Relaxed structures from a DFT study of these cases:
- trimethylaluminium adsorbed on a full inhibitor layer of acetic acid (bound by AcOH → C2H3O2* + ½ H2; 7.6 per nm²) on bare Ru(0001)
- the reaction [C2H3O2]* + AlMe3 → Me* + [C2H3O2]AlMe2* (AlMe3 = trimethylaluminium) at a full inhibitor layer of acetic acid (bound by AcOH → C2H3O2* + ½ H2; 7.6 per nm²) on bare Ru(0001)
- the reaction AlMe3 → C3H8Al* + H* (by C-H scission; AlMe3 = trimethylaluminium) at a full inhibitor layer of acetic acid (bound by AcOH → C2H3O2* + ½ H2; 7.6 per nm²) on bare Ru(0001)
- the reaction AlMe3 → AlMe2* + Me* (AlMe3 = trimethylaluminium) at a full inhibitor layer of acetic acid (bound by AcOH → C2H3O2* + ½ H2; 7.6 per nm²) on bare Ru(0001)
- trimethylaluminium adsorbed on a full inhibitor layer of acetic acid (bound by AcOH → C2H3O2* + ½ H2; 7.6 per nm²), less one molecule per cell, on bare Ru(0001)
- the reaction AlMe3 → AlMe2* + Me* (AlMe3 = trimethylaluminium) at a full inhibitor layer of acetic acid (bound by AcOH → C2H3O2* + ½ H2; 7.6 per nm²), less one molecule per cell, on bare Ru(0001)
- the reaction AlMe3 → C3H8Al* + H* (by C-H scission; AlMe3 = trimethylaluminium) at a full inhibitor layer of acetic acid (bound by AcOH → C2H3O2* + ½ H2; 7.6 per nm²), less one molecule per cell, on bare Ru(0001)
- the reaction [C2H3O2]* + AlMe3 → Me* + [C2H3O2]AlMe2* (AlMe3 = trimethylaluminium) at a full inhibitor layer of acetic acid (bound by AcOH → C2H3O2* + ½ H2; 7.6 per nm²), less one molecule per cell, on bare Ru(0001)

They can include metastable forms and reference structures, such as a clean host or a free molecule. Learned potentials proposed many of the starting structures, and made any amorphous part.

A slab (C24H36O24Ru100), relaxed in r2SCAN+rVV10 with the first 50 atoms held:
184
Lattice="13.485 0 0 -6.7425 11.6784 0 0 0 25" pbc="T T F"
Ru 0 1.557 6
Ru 2.697 1.557 6
Ru 5.394 1.557 6
Ru 8.091 1.557 6
Ru 10.788 1.557 6
Ru -1.349 3.893 6
Ru 1.348 3.893 6
Ru 4.045 3.893 6
Ru 6.742 3.893 6
Ru 9.439 3.893 6
Ru -2.697 6.229 6
Ru 0 6.229 6
Ru 2.697 6.229 6
Ru 5.394 6.229 6
Ru 8.091 6.229 6
Ru -4.046 8.564 6
Ru -1.349 8.564 6
Ru 1.348 8.564 6
Ru 4.045 8.564 6
Ru 6.742 8.564 6
Ru -5.394 10.9 6
Ru -2.697 10.9 6
Ru 0 10.9 6
Ru 2.697 10.9 6
Ru 5.394 10.9 6
Ru 1.348 0.779 8.126
Ru 4.045 0.779 8.126
Ru 6.742 0.779 8.126
Ru 9.439 0.779 8.126
Ru 12.136 0.779 8.126
Ru 0 3.114 8.126
Ru 2.697 3.114 8.126
Ru 5.394 3.114 8.126
Ru 8.091 3.114 8.126
Ru 10.788 3.114 8.126
Ru -1.349 5.45 8.126
Ru 1.348 5.45 8.126
Ru 4.045 5.45 8.126
Ru 6.742 5.45 8.126
Ru 9.439 5.45 8.126
Ru -2.697 7.786 8.126
Ru 0 7.786 8.126
Ru 2.697 7.786 8.126
Ru 5.394 7.786 8.126
Ru 8.091 7.786 8.126
Ru -4.046 10.121 8.126
Ru -1.349 10.121 8.126
Ru 1.348 10.121 8.126
Ru 4.045 10.121 8.126
Ru 6.742 10.121 8.126
Ru 8.091 1.554 10.246
Ru 4.044 3.885 10.247
Ru 6.741 3.895 10.244
Ru 9.445 3.893 10.241
Ru -2.692 6.233 10.242
Ru 8.095 6.231 10.25
Ru 2.699 10.891 10.247
Ru -0.005 1.561 10.253
Ru 2.696 1.557 10.263
Ru 5.396 1.558 10.257
Ru 10.799 1.56 10.253
Ru -1.36 3.895 10.251
Ru 1.352 3.898 10.254
Ru 0.002 6.23 10.259
Ru 2.694 6.228 10.253
Ru 5.398 6.223 10.259
Ru -4.044 8.563 10.254
Ru -1.349 8.575 10.255
Ru 1.347 8.564 10.256
Ru 4.055 8.561 10.266
Ru 6.737 8.561 10.268
Ru -5.407 10.896 10.262
Ru -2.698 10.905 10.264
Ru -0.009 10.904 10.256
Ru 5.4 10.901 10.253
Ru 9.451 0.776 12.244
Ru 1.338 0.757 12.287
Ru 4.077 0.816 12.313
Ru 6.779 0.778 12.294
Ru 12.123 0.791 12.302
Ru 0.008 3.133 12.284
Ru 2.652 3.125 12.311
Ru 5.398 3.108 12.284
Ru 8.097 3.093 12.251
Ru 10.774 3.088 12.302
Ru -1.362 5.447 12.27
Ru 4.048 5.438 12.274
Ru 6.8 5.418 12.306
Ru 9.456 5.446 12.271
Ru 1.336 5.489 12.301
Ru 5.391 7.716 12.323
Ru -2.688 7.804 12.292
Ru 0.006 7.767 12.291
Ru 2.708 7.823 12.306
Ru 8.092 7.801 12.294
Ru -1.369 10.106 12.313
Ru 1.324 10.148 12.292
Ru 4.043 10.114 12.288
Ru 6.725 10.079 12.321
Ru -4.064 10.164 12.303
O 1.386 0.628 14.329
O 11.933 0.91 14.35
O 10.625 2.736 14.344
O 5.382 2.976 14.321
O 0.143 3.185 14.318
O 9.397 5.391 14.296
O 4.126 5.457 14.296
O 0.055 7.593 14.337
O 8.011 7.929 14.335
O -2.634 7.973 14.319
O 3.946 10.018 14.327
O 7.037 0.7 14.37
O 4.247 1.044 14.389
O 2.386 3.189 14.368
O 7.167 5.178 14.371
O 1.231 5.7 14.358
O 5.345 7.329 14.424
O 2.788 8.098 14.382
O 6.726 9.77 14.386
O -1.478 9.897 14.36
O -4.123 10.444 14.374
O 1.237 10.352 14.362
C 11.277 1.815 14.94
C 4.825 2.025 14.936
C 1.253 3.216 14.933
C 8.31 5.238 14.923
C 4.763 6.332 14.941
C 0.659 6.663 14.949
C 7.338 8.811 14.939
C -2.074 8.931 14.931
C 3.354 9.084 14.936
C -4.689 11.424 14.935
C 0.744 11.348 14.954
C 11.225 1.802 16.428
C 4.867 2.109 16.431
C 1.17 3.274 16.42
C 8.432 5.072 16.401
C 4.784 6.105 16.422
C 0.627 6.67 16.434
C 7.312 8.704 16.433
C -2.144 8.895 16.415
C 3.393 9.154 16.431
C -4.611 11.565 16.422
C 0.726 11.341 16.452
H 8.975 4.139 16.581
H 5.202 5.113 16.592
H 2.467 0.894 16.652
H 5.85 2.462 16.743
H 4.128 2.846 16.748
H 0.371 3.949 16.727
H 7.18 7.662 16.713
H -3.192 8.873 16.71
H 6.535 0.088 16.809
H 8.283 0.29 16.823
H 11.766 0.944 16.82
H 10.181 1.766 16.75
H 0.886 2.287 16.789
H 11.63 2.747 16.821
H 9.061 5.865 16.815
H -0.242 6.073 16.772
H 3.756 6.098 16.786
H 1.523 6.202 16.835
H 0.511 7.685 16.806
H -1.758 7.95 16.806
H 4.378 8.816 16.754
H 8.277 9.011 16.832
H 3.284 10.188 16.751
H 0.851 10.33 16.831
H -5.61 11.447 16.844
H 4.637 1.153 16.893
H 2.123 3.567 16.856
H 7.46 5.038 16.885
H 2.634 8.521 16.882
H 6.534 9.333 16.858
H -1.644 9.752 16.861
H -3.93 10.842 16.859
H 5.36 6.85 16.959
O -1.438 4.61 17.552
O -2.545 6.446 18.182
C -2.24 5.237 18.298
H 9.565 4.15 19.073
C 10.562 4.445 19.414
H 11.122 3.543 19.659
H 10.431 5.065 20.3

A slab (AlC25H42O22Ru100), relaxed in r2SCAN+rVV10 with the first 50 atoms held:
190
Lattice="13.485 0 0 -6.7425 11.6784 0 0 0 27.5" pbc="T T F"
Ru 0 1.557 6
Ru 2.697 1.557 6
Ru 5.394 1.557 6
Ru 8.091 1.557 6
Ru 10.788 1.557 6
Ru -1.349 3.893 6
Ru 1.348 3.893 6
Ru 4.045 3.893 6
Ru 6.742 3.893 6
Ru 9.439 3.893 6
Ru -2.697 6.229 6
Ru 0 6.229 6
Ru 2.697 6.229 6
Ru 5.394 6.229 6
Ru 8.091 6.229 6
Ru -4.046 8.564 6
Ru -1.349 8.564 6
Ru 1.348 8.564 6
Ru 4.045 8.564 6
Ru 6.742 8.564 6
Ru -5.394 10.9 6
Ru -2.697 10.9 6
Ru 0 10.9 6
Ru 2.697 10.9 6
Ru 5.394 10.9 6
Ru 1.348 0.779 8.126
Ru 4.045 0.779 8.126
Ru 6.742 0.779 8.126
Ru 9.439 0.779 8.126
Ru 12.136 0.779 8.126
Ru 0 3.114 8.126
Ru 2.697 3.114 8.126
Ru 5.394 3.114 8.126
Ru 8.091 3.114 8.126
Ru 10.788 3.114 8.126
Ru -1.349 5.45 8.126
Ru 1.348 5.45 8.126
Ru 4.045 5.45 8.126
Ru 6.742 5.45 8.126
Ru 9.439 5.45 8.126
Ru -2.697 7.786 8.126
Ru 0 7.786 8.126
Ru 2.697 7.786 8.126
Ru 5.394 7.786 8.126
Ru 8.091 7.786 8.126
Ru -4.046 10.121 8.126
Ru -1.349 10.121 8.126
Ru 1.348 10.121 8.126
Ru 4.045 10.121 8.126
Ru 6.742 10.121 8.126
Ru 0.005 1.562 10.247
Ru 5.387 6.224 10.249
Ru -4.043 8.56 10.247
Ru 4.046 8.565 10.246
Ru 6.746 8.561 10.246
Ru -5.389 10.898 10.246
Ru 5.396 10.906 10.241
Ru 2.704 1.553 10.258
Ru 5.399 1.555 10.261
Ru 8.089 1.553 10.261
Ru 10.789 1.558 10.261
Ru -1.35 3.891 10.258
Ru 1.35 3.899 10.257
Ru 4.052 3.89 10.254
Ru 6.746 3.894 10.262
Ru 9.439 3.886 10.267
Ru -2.702 6.234 10.251
Ru -0.002 6.232 10.254
Ru 2.688 6.225 10.252
Ru 8.088 6.226 10.253
Ru -1.353 8.566 10.254
Ru 1.352 8.567 10.254
Ru -2.702 10.895 10.258
Ru -0.001 10.897 10.265
Ru 2.696 10.9 10.264
Ru 5.423 7.799 12.247
Ru 6.73 10.093 12.248
Ru 1.355 0.738 12.29
Ru 6.769 0.745 12.307
Ru 4.067 0.781 12.306
Ru 9.486 0.786 12.313
Ru 12.141 0.773 12.284
Ru 0.036 3.108 12.296
Ru 2.676 3.124 12.29
Ru 5.391 3.081 12.304
Ru 8.095 3.12 12.306
Ru 10.818 3.137 12.312
Ru -1.372 5.44 12.281
Ru 9.391 5.436 12.3
Ru 1.334 5.486 12.31
Ru 4.046 5.45 12.288
Ru 6.688 5.486 12.311
Ru -2.707 7.799 12.304
Ru 0.011 7.782 12.287
Ru 2.734 7.807 12.291
Ru 8.068 7.793 12.271
Ru -4.086 10.111 12.301
Ru -1.362 10.11 12.28
Ru 1.333 10.131 12.309
Ru 4.077 10.091 12.292
O 12.022 0.728 14.329
O 2.495 3.13 14.345
O 8.124 3.296 14.349
O -1.45 5.315 14.318
O 4.157 5.487 14.34
O 0.112 7.647 14.322
O -2.915 7.683 14.321
O 1.326 0.476 14.351
O 6.92 0.558 14.369
O 9.779 0.808 14.379
O 4.188 0.917 14.378
O 5.295 2.873 14.358
O 0.259 3.068 14.354
O 11.012 3.328 14.392
O 9.12 5.308 14.352
O 1.268 5.728 14.385
O 6.389 5.657 14.394
O 2.977 7.952 14.363
O 4.202 9.825 14.371
H -1.876 10.044 14.436
O -4.466 10.127 14.358
O 1.261 10.277 14.397
C 10.915 0.786 14.933
C 4.759 1.894 14.947
C 1.38 3.055 14.931
C -1.913 4.321 14.941
C 8.558 4.331 14.929
C 0.715 6.718 14.935
C 3.638 8.85 14.949
C -5.05 11.096 14.933
C 5.254 5.562 14.952
C 0.772 11.295 14.965
C -2.592 8.246 15.395
C -1.856 9.548 15.421
H -0.825 9.345 15.704
H -2.308 10.231 16.138
C 10.966 0.805 16.43
C 4.821 1.898 16.444
C 1.408 2.949 16.425
C -1.789 4.383 16.428
C 8.427 4.372 16.42
C 0.742 6.855 16.427
C 3.815 8.743 16.436
H 7.106 10.421 16.404
C -5.407 10.926 16.374
C 5.206 5.562 16.45
O -2.858 7.676 16.494
C 0.848 11.393 16.46
H 8.025 0.679 16.724
H 5.862 2.006 16.749
H 2.15 2.21 16.717
H 7.483 3.915 16.708
H -0.749 4.575 16.68
H 1.121 7.846 16.676
H 4.862 8.906 16.697
H 11.952 1.117 16.765
H 10.196 1.467 16.825
H 0.432 2.672 16.814
H 4.272 2.761 16.821
H 1.712 3.91 16.845
H 5.597 4.612 16.811
H -2.368 5.233 16.792
H 8.501 5.391 16.793
H 4.179 5.669 16.79
H -0.277 6.791 16.814
H 3.487 7.773 16.795
H 4.033 11.477 16.804
H 1.231 0.209 16.87
H 4.404 0.985 16.865
H 11.37 3.465 16.907
H 9.224 3.773 16.86
H 1.365 6.093 16.89
H 5.84 6.351 16.859
H 3.227 9.517 16.93
H -4.694 10.29 16.893
H 1.441 10.584 16.877
H -0.155 11.349 16.885
H 7.822 7.904 17.13
C 8.16 7.928 18.175
Al -3.325 8.008 18.267
H -2.979 10.659 18.333
H -1.456 9.802 18.554
H 7.776 7.021 18.656
H 7.657 8.773 18.657
C -2.529 9.766 18.78
H -2.972 5.533 19.057
H -1.429 6.382 19.078
C -2.503 6.502 19.26
H -2.611 9.902 19.865
H -2.61 6.668 20.338

A slab (AlC25H42O22Ru100), relaxed in r2SCAN+rVV10 with the first 50 atoms held:
190
Lattice="13.485 0 0 -6.7425 11.6784 0 0 0 27.5" pbc="T T F"
Ru 0 1.557 6
Ru 2.697 1.557 6
Ru 5.394 1.557 6
Ru 8.091 1.557 6
Ru 10.788 1.557 6
Ru -1.349 3.893 6
Ru 1.348 3.893 6
Ru 4.045 3.893 6
Ru 6.742 3.893 6
Ru 9.439 3.893 6
Ru -2.697 6.229 6
Ru 0 6.229 6
Ru 2.697 6.229 6
Ru 5.394 6.229 6
Ru 8.091 6.229 6
Ru -4.046 8.564 6
Ru -1.349 8.564 6
Ru 1.348 8.564 6
Ru 4.045 8.564 6
Ru 6.742 8.564 6
Ru -5.394 10.9 6
Ru -2.697 10.9 6
Ru 0 10.9 6
Ru 2.697 10.9 6
Ru 5.394 10.9 6
Ru 1.348 0.779 8.126
Ru 4.045 0.779 8.126
Ru 6.742 0.779 8.126
Ru 9.439 0.779 8.126
Ru 12.136 0.779 8.126
Ru 0 3.114 8.126
Ru 2.697 3.114 8.126
Ru 5.394 3.114 8.126
Ru 8.091 3.114 8.126
Ru 10.788 3.114 8.126
Ru -1.349 5.45 8.126
Ru 1.348 5.45 8.126
Ru 4.045 5.45 8.126
Ru 6.742 5.45 8.126
Ru 9.439 5.45 8.126
Ru -2.697 7.786 8.126
Ru 0 7.786 8.126
Ru 2.697 7.786 8.126
Ru 5.394 7.786 8.126
Ru 8.091 7.786 8.126
Ru -4.046 10.121 8.126
Ru -1.349 10.121 8.126
Ru 1.348 10.121 8.126
Ru 4.045 10.121 8.126
Ru 6.742 10.121 8.126
Ru 2.686 6.223 10.249
Ru -4.047 8.556 10.232
Ru -1.347 8.562 10.25
Ru 4.048 8.569 10.249
Ru 5.399 10.906 10.249
Ru 0.008 1.558 10.258
Ru 2.704 1.554 10.257
Ru 5.396 1.552 10.261
Ru 8.084 1.556 10.259
Ru 10.791 1.563 10.262
Ru -1.351 3.891 10.26
Ru 1.348 3.898 10.258
Ru 4.05 3.89 10.252
Ru 6.748 3.895 10.262
Ru 9.441 3.886 10.266
Ru -2.696 6.231 10.253
Ru -0.001 6.232 10.255
Ru 5.386 6.224 10.252
Ru 8.086 6.227 10.259
Ru 1.35 8.565 10.252
Ru 6.742 8.556 10.25
Ru -5.389 10.896 10.253
Ru -2.7 10.902 10.252
Ru 0.001 10.899 10.254
Ru 2.698 10.902 10.26
Ru 5.407 7.787 12.25
Ru 1.358 0.727 12.298
Ru 6.763 0.743 12.307
Ru 4.061 0.773 12.311
Ru 9.471 0.792 12.3
Ru 12.125 0.785 12.296
Ru 0.034 3.105 12.302
Ru 2.673 3.122 12.289
Ru 5.389 3.08 12.301
Ru 8.093 3.127 12.307
Ru 10.817 3.144 12.314
Ru 4.039 5.446 12.283
Ru 9.397 5.442 12.299
Ru -1.374 5.45 12.284
Ru 1.33 5.485 12.308
Ru 6.685 5.482 12.305
Ru -2.732 7.809 12.28
Ru 0.005 7.786 12.29
Ru 2.736 7.805 12.287
Ru 8.109 7.795 12.289
Ru -4.029 10.081 12.262
Ru -1.357 10.116 12.261
Ru 1.332 10.128 12.297
Ru 4.062 10.101 12.287
Ru 6.757 10.113 12.282
O -3.95 8.36 14.083
O 2.491 3.121 14.339
O -1.49 5.366 14.333
O 4.145 5.473 14.332
O 0.115 7.649 14.333
O 6.95 10.149 14.343
O 1.334 0.412 14.359
O 6.876 0.519 14.377
O 9.704 0.832 14.361
O 11.947 0.779 14.355
O 4.184 0.911 14.386
O 5.289 2.87 14.355
O 0.256 3.061 14.372
O 8.12 3.346 14.353
O 11.004 3.359 14.397
O 9.124 5.357 14.365
O 1.261 5.723 14.381
O 6.372 5.703 14.381
O 2.985 7.944 14.365
O 4.101 9.883 14.351
O 1.198 10.227 14.379
C 10.828 0.832 14.936
C 4.745 1.897 14.948
C 1.383 3.047 14.937
C -1.935 4.355 14.946
C 8.541 4.384 14.934
C 5.238 5.594 14.941
C 0.718 6.714 14.937
C 3.582 8.894 14.939
C -6.004 11.132 14.935
H -1.54 8.749 15.021
C 0.662 11.212 14.96
C -3.65 8.577 15.321
H -2.405 10.282 15.268
C -2.334 9.235 15.594
O -4.453 8.287 16.233
C 10.827 0.884 16.434
C 4.789 1.929 16.446
C 1.438 2.927 16.43
C -1.806 4.404 16.434
C 8.364 4.44 16.42
C 5.185 5.643 16.437
C 0.761 6.835 16.43
C 3.732 8.848 16.431
C -6.045 11.154 16.427
C 0.602 11.197 16.46
H 0.136 0.353 16.746
H 2.038 2.055 16.686
H 7.46 3.902 16.691
H -0.761 4.571 16.685
H 1.127 7.828 16.688
H 4.764 9.083 16.696
H -2.095 9.208 16.655
H 7.856 0.4 16.848
H 9.949 1.422 16.788
H 11.735 1.363 16.793
H 5.83 2.002 16.763
H 4.267 2.819 16.796
H 1.932 3.809 16.843
H 5.573 4.707 16.836
H -2.369 5.256 16.814
H 8.328 5.472 16.765
H 4.156 5.765 16.767
H 5.814 6.448 16.817
H -0.252 6.75 16.825
H 3.457 7.876 16.826
H 6.982 10.251 16.819
H -5.034 11.25 16.822
H -0.439 11.251 16.782
H 4.06 11.545 16.826
H 4.328 1.043 16.879
H 0.445 2.822 16.856
H 11.331 3.49 16.905
H 9.203 3.936 16.9
H 1.397 6.073 16.874
H 3.091 9.609 16.879
H 1.053 10.293 16.86
H -3.196 10.781 17.894
Al -4.339 8.384 18.148
H 6.52 8.396 18.063
H -2.037 7.1 18.195
H -3.355 5.979 18.557
H 7.106 6.867 18.706
C -3.013 7.011 18.685
C 7.292 7.947 18.696
C -3.705 10.205 18.674
H -4.512 10.84 19.056
H -2.981 10.102 19.492
H 7.097 8.299 19.716
H -2.819 7.134 19.758

A slab (AlC25H42O22Ru100), relaxed in r2SCAN+rVV10 with the first 50 atoms held:
190
Lattice="13.485 0 0 -6.7425 11.6784 0 0 0 27.5" pbc="T T F"
Ru 0 1.557 6
Ru 2.697 1.557 6
Ru 5.394 1.557 6
Ru 8.091 1.557 6
Ru 10.788 1.557 6
Ru -1.349 3.893 6
Ru 1.348 3.893 6
Ru 4.045 3.893 6
Ru 6.742 3.893 6
Ru 9.439 3.893 6
Ru -2.697 6.229 6
Ru 0 6.229 6
Ru 2.697 6.229 6
Ru 5.394 6.229 6
Ru 8.091 6.229 6
Ru -4.046 8.564 6
Ru -1.349 8.564 6
Ru 1.348 8.564 6
Ru 4.045 8.564 6
Ru 6.742 8.564 6
Ru -5.394 10.9 6
Ru -2.697 10.9 6
Ru 0 10.9 6
Ru 2.697 10.9 6
Ru 5.394 10.9 6
Ru 1.348 0.779 8.126
Ru 4.045 0.779 8.126
Ru 6.742 0.779 8.126
Ru 9.439 0.779 8.126
Ru 12.136 0.779 8.126
Ru 0 3.114 8.126
Ru 2.697 3.114 8.126
Ru 5.394 3.114 8.126
Ru 8.091 3.114 8.126
Ru 10.788 3.114 8.126
Ru -1.349 5.45 8.126
Ru 1.348 5.45 8.126
Ru 4.045 5.45 8.126
Ru 6.742 5.45 8.126
Ru 9.439 5.45 8.126
Ru -2.697 7.786 8.126
Ru 0 7.786 8.126
Ru 2.697 7.786 8.126
Ru 5.394 7.786 8.126
Ru 8.091 7.786 8.126
Ru -4.046 10.121 8.126
Ru -1.349 10.121 8.126
Ru 1.348 10.121 8.126
Ru 4.045 10.121 8.126
Ru 6.742 10.121 8.126
Ru 0.003 1.565 10.241
Ru -2.703 6.228 10.247
Ru 5.394 6.22 10.249
Ru 4.046 8.557 10.243
Ru 6.744 8.561 10.214
Ru -5.396 10.901 10.242
Ru 5.392 10.908 10.236
Ru 2.702 1.56 10.26
Ru 5.404 1.561 10.271
Ru 8.091 1.56 10.272
Ru 10.784 1.565 10.262
Ru -1.352 3.893 10.254
Ru 1.352 3.899 10.261
Ru 4.051 3.888 10.271
Ru 6.739 3.891 10.26
Ru 9.435 3.891 10.257
Ru 0 6.229 10.257
Ru 2.699 6.22 10.261
Ru 8.09 6.223 10.252
Ru -4.043 8.558 10.251
Ru -1.352 8.565 10.257
Ru 1.354 8.562 10.252
Ru -2.696 10.898 10.254
Ru -0.004 10.901 10.262
Ru 2.697 10.906 10.256
Ru 1.344 0.743 12.281
Ru 6.773 0.739 12.32
Ru 4.064 0.79 12.295
Ru 9.49 0.784 12.324
Ru 12.14 0.776 12.273
Ru 0.016 3.114 12.282
Ru 2.66 3.117 12.315
Ru 5.391 3.099 12.332
Ru 8.089 3.141 12.319
Ru 10.788 3.156 12.309
Ru -1.379 5.451 12.285
Ru 1.334 5.482 12.309
Ru 4.079 5.454 12.312
Ru 6.752 5.455 12.284
Ru 9.403 5.481 12.267
Ru -2.715 7.788 12.304
Ru 0.022 7.776 12.286
Ru 2.743 7.798 12.296
Ru 5.452 7.789 12.267
Ru 8.069 7.785 12.297
Ru -4.08 10.135 12.294
Ru -1.376 10.092 12.305
Ru 1.343 10.126 12.283
Ru 4.056 10.093 12.282
Ru 6.727 10.078 12.254
C 6.738 8.593 13.968
O 1.331 0.513 14.344
O 12.045 0.745 14.315
O 4.162 0.917 14.349
O 0.149 3.095 14.327
O -1.556 5.375 14.349
O 0.137 7.65 14.338
O 1.286 10.211 14.332
O 6.913 0.475 14.412
O 9.802 0.776 14.423
O 5.29 2.861 14.422
O 8.108 2.99 14.364
O 2.39 3.091 14.412
O 10.836 3.42 14.411
O 3.979 5.379 14.363
O 1.233 5.695 14.396
O 2.981 7.938 14.386
O -2.683 7.957 14.372
H 5.914 8.014 14.423
H 7.672 8.155 14.382
H 6.661 9.623 14.38
O -1.525 9.883 14.366
O 4.089 9.885 14.365
O -4.281 10.262 14.382
C 10.95 0.739 14.941
C 1.249 3.048 14.943
C 0.697 6.696 14.941
C -2.108 8.924 14.945
C 0.709 11.149 14.948
C -4.871 11.224 14.946
C 4.747 1.854 14.957
C -2.101 4.416 14.958
C 3.565 8.9 14.953
C 8.203 3.593 15.435
C 4.626 5.526 15.404
O 5.824 5.991 15.437
O 8.245 4.878 15.542
H 8.773 7.962 16.087
C 11.104 0.682 16.436
H 8.278 1.722 16.407
C 1.122 2.946 16.436
C 0.702 6.806 16.44
C -2.105 8.948 16.446
C 3.724 8.854 16.448
C 0.715 11.026 16.445
C -4.996 11.211 16.442
C 4.774 1.746 16.453
C -2.136 4.524 16.456
H 2.936 4.843 16.471
Al 7.22 5.933 16.604
H 4.693 0.702 16.746
H 0.404 2.16 16.666
C 8.299 2.768 16.681
H -2.95 5.199 16.729
C 3.95 5.157 16.689
H 1.131 7.769 16.714
H 4.789 8.877 16.692
H 0.655 9.975 16.715
H -6.032 11.427 16.711
H 4.928 11.463 16.688
H 11.694 1.542 16.753
H 0.725 3.886 16.822
H -1.206 4.95 16.82
H -0.327 6.794 16.797
H -1.077 8.91 16.796
H -2.536 9.888 16.79
H 1.663 11.408 16.824
H 2.366 0.327 16.857
H 5.682 2.188 16.855
H 3.92 2.286 16.861
H 2.069 2.736 16.921
H 11.183 3.556 16.919
H 1.269 6.008 16.909
C 8.046 7.685 16.853
H 3.277 7.956 16.862
H -2.666 8.111 16.852
H 7.29 8.477 16.874
H 3.262 9.734 16.895
H -4.701 10.251 16.852
H -0.096 11.584 16.902
H 10.155 0.681 16.962
H 9.22 3.012 17.209
H 4.502 4.348 17.162
H 7.485 3.012 17.36
H 3.965 5.993 17.389
H 8.558 7.721 17.823
C 6.765 5.167 18.372
H 6.196 4.238 18.456
H 7.694 5.016 18.936
H 6.201 5.924 18.932
